Relaxed surfaces of SSe3Mg4 (Pm-3m)

Miller indices refer to the conventional cell with roughly a = 5.4 Å. A slab's termination, or an adsorbate's site, needn't be the most stable one. Unless it was free, the lattice is the bulk crystal's, which may come from another functional.

A (100) slab (12 Mg, 3 S and 9 Se atoms), relaxed in r2SCAN+rVV10 with the first 8 atoms held:
24
Lattice="5.3928 0 0 0 5.3928 0 0 0 27.8021" pbc="T T F"
S 0 0 12.553
Mg 2.696 0 12.553
Mg 0 2.696 12.553
Se 2.696 2.696 12.553
Mg 0 0 15.249
Se 2.696 0 15.249
Se 0 2.696 15.249
Mg 2.696 2.696 15.249
Se 2.696 2.696 6.96
S 0 0 7.209
Mg 2.696 0 7.27
Mg 0 2.696 7.27
Mg 0 0 9.84
Mg 2.696 2.696 9.753
Se 2.696 0 9.878
Se 0 2.696 9.878
S 0 0 17.896
Se 2.696 2.696 17.93
Mg 2.696 0 18.006
Mg 0 2.696 18.006
Mg 0 0 20.39
Mg 2.696 2.696 20.553
Se 2.696 0 20.741
Se 0 2.696 20.741

A (110) slab (12 Mg, 3 S and 9 Se atoms), relaxed in r2SCAN+rVV10:
24
Lattice="5.3928 0 0 0 7.6266 0 0 0 25.76" pbc="T T F"
Se 2.696 5.573 7.102
Mg 0 5.579 7.565
Se 0 0.091 8.96
Mg 2.696 7.391 9.033
S 0 3.861 9.238
Mg 2.696 3.992 9.179
Se 2.696 1.899 10.839
Mg 0 1.921 10.937
Mg 0 5.803 10.978
Se 2.696 5.773 11.082
S 0 0.074 12.88
Mg 2.696 0.106 12.88
Se 0 3.813 12.88
Mg 2.696 3.759 12.88
Se 2.696 5.773 14.678
Mg 0 1.921 14.823
Mg 0 5.803 14.782
Se 2.696 1.899 14.921
S 0 3.861 16.522
Mg 2.696 3.992 16.581
Mg 2.696 7.391 16.727
Se 0 0.091 16.8
Mg 0 5.579 18.195
Se 2.696 5.573 18.658

A (310) slab (24 Mg, 6 S and 18 Se atoms), relaxed in r2SCAN+rVV10 with the first 20 atoms held:
48
Lattice="5.3928 0 0 0 17.0537 0 0 0 26.2576" pbc="T T F"
Se 0 5.116 11.423
Mg 2.696 5.116 11.423
S 0 13.643 11.423
Mg 2.696 13.643 11.423
Mg 0 2.558 12.276
Se 2.696 2.558 12.276
Mg 0 11.085 12.276
Se 2.696 11.085 12.276
Se 0 0 13.129
Mg 2.696 0 13.129
S 0 8.527 13.129
Mg 2.696 8.527 13.129
Mg 0 5.969 13.981
Se 2.696 5.969 13.981
Mg 0 14.496 13.981
Se 2.696 14.496 13.981
S 0 3.411 14.834
Mg 2.696 3.411 14.834
Se 0 11.938 14.834
Mg 2.696 11.938 14.834
Se 2.696 0.874 7.193
Mg 0 0.686 7.591
Se 0 15.19 7.887
Mg 2.696 15.381 8.084
Se 2.696 12.746 8.787
Mg 0 12.783 9.094
Se 0 10.172 9.639
Mg 2.696 1.479 9.738
S 0 1.582 9.836
Mg 2.696 10.249 9.79
Se 2.696 7.628 10.483
Mg 0 16.129 10.52
Se 2.696 16.115 10.635
Mg 0 7.727 10.789
Mg 0 0.891 15.564
Se 2.696 9.438 15.615
Mg 0 9.374 15.696
Se 2.696 0.942 15.853
Mg 2.696 15.379 16.427
S 0 15.396 16.476
Se 0 6.794 16.614
Mg 2.696 7.091 16.698
Mg 0 12.946 17.243
Se 2.696 12.946 17.544
Mg 2.696 10.358 18.111
S 0 10.474 18.118
Mg 0 8.162 18.801
Se 2.696 7.956 19.209

A (210) slab (20 Mg, 5 S and 15 Se atoms), relaxed in r2SCAN+rVV10 with the first 16 atoms held:
40
Lattice="5.3928 0 0 0 12.0588 0 0 0 27.5846" pbc="T T F"
S 0 2.412 11.984
Mg 2.696 2.412 11.984
Mg 0 8.441 11.984
Se 2.696 8.441 11.984
Mg 0 0 13.189
Se 2.696 0 13.189
Se 0 6.029 13.189
Mg 2.696 6.029 13.189
Mg 0 3.618 14.395
Se 2.696 3.618 14.395
S 0 9.647 14.395
Mg 2.696 9.647 14.395
Se 0 1.206 15.601
Mg 2.696 1.206 15.601
Mg 0 7.235 15.601
Se 2.696 7.235 15.601
S 0 11.855 7.312
Mg 2.696 11.787 7.493
Se 2.696 9.364 8.231
Mg 0 9.588 8.499
Se 2.696 1.23 9.534
Mg 0 0.971 9.556
S 0 7.222 9.636
Mg 2.696 7.202 9.716
Se 2.696 4.786 10.674
Mg 2.696 10.831 10.711
Mg 0 4.932 10.864
Se 0 10.799 10.861
Mg 0 10.698 16.611
S 0 4.885 16.711
Se 2.696 10.868 16.845
Mg 2.696 4.85 16.862
Mg 2.696 8.476 17.899
Se 2.696 2.414 18.01
Mg 0 2.722 17.973
Se 0 8.497 18.097
Mg 0 5.97 19.023
Se 2.696 6.218 19.28
Mg 2.696 3.822 20.127
Se 0 3.706 20.431
